Relaxed crystal structures

BaC2O4·H2O (C2/m), relaxed in r2SCAN+rVV10:
{"group": "C2/m", "cell": {"a": 10.05, "b": 7.902, "c": 6.849, "beta": 122.95}, "sites": [["Ba", "4i", 0.2179, 0, 0.3187], ["H", "8j", 0.0466, 0.3967, 0.8326], ["C", "8j", 0.1386, 0.0992, 0.7632], ["O", "4i", 0.4744, 0, 0.2587], ["O", "8j", 0.0876, 0.1681, 0.8759], ["O", "8j", 0.186, 0.1711, 0.6492]]}

Ba(OH)2 (I4mm), relaxed in r2SCAN+rVV10:
{"group": "I4mm", "cell": {"a": 5.004, "c": 5.392}, "sites": [["Ba", "2a", 0, 0, 0], ["O", "4b", 0, 0.5, 0.2217], ["H", "4b", 0, 0.5, 0.4014]]}

Ba(OH)2·H2O (Pm), relaxed in r2SCAN+rVV10:
{"group": "Pm", "cell": {"a": 3.897, "b": 3.877, "c": 5.734, "beta": 102.72}, "sites": [["Ba", "1a", 0, 0, 0], ["O", "1b", 0.5348, 0.5, 0.0981], ["H", "1b", 0.5891, 0.5, 0.2719], ["O", "1a", 0.1971, 0, 0.4719], ["H", "1a", 0.4501, 0, 0.5078], ["O", "1b", 0.9018, 0.5, 0.63], ["H", "2c", 1.0293, 0.3034, 0.5649]]}

Ba(OH)F·H2O (Cm), relaxed in r2SCAN+rVV10:
{"group": "Cm", "cell": {"a": 10.605, "b": 3.729, "c": 4.061, "beta": 112.72}, "sites": [["Ba", "2a", 0, 0, 0], ["F", "2a", 0.0307, 0.5, 0.5683], ["O", "2a", 0.3072, 0, -0.0585], ["H", "2a", 0.2446, 0, 0.6964], ["O", "2a", 0.2686, 0.5, 0.3272], ["H", "4b", 0.2778, 0.2935, 0.1771]]}

Ba(OH)F·H2O (Pm), relaxed in r2SCAN+rVV10:
{"group": "Pm", "cell": {"a": 3.937, "b": 3.851, "c": 4.609, "beta": 93.85}, "sites": [["Ba", "1a", 0, 0, 0], ["F", "1b", 0.5421, 0.5, 0.0492], ["O", "1b", 1.0688, 0.5, 0.559], ["H", "1b", -0.1559, 0.5, 0.4611], ["O", "1a", 0.5092, 0, 0.5226], ["H", "2c", 0.3544, 0.2076, 0.5241]]}
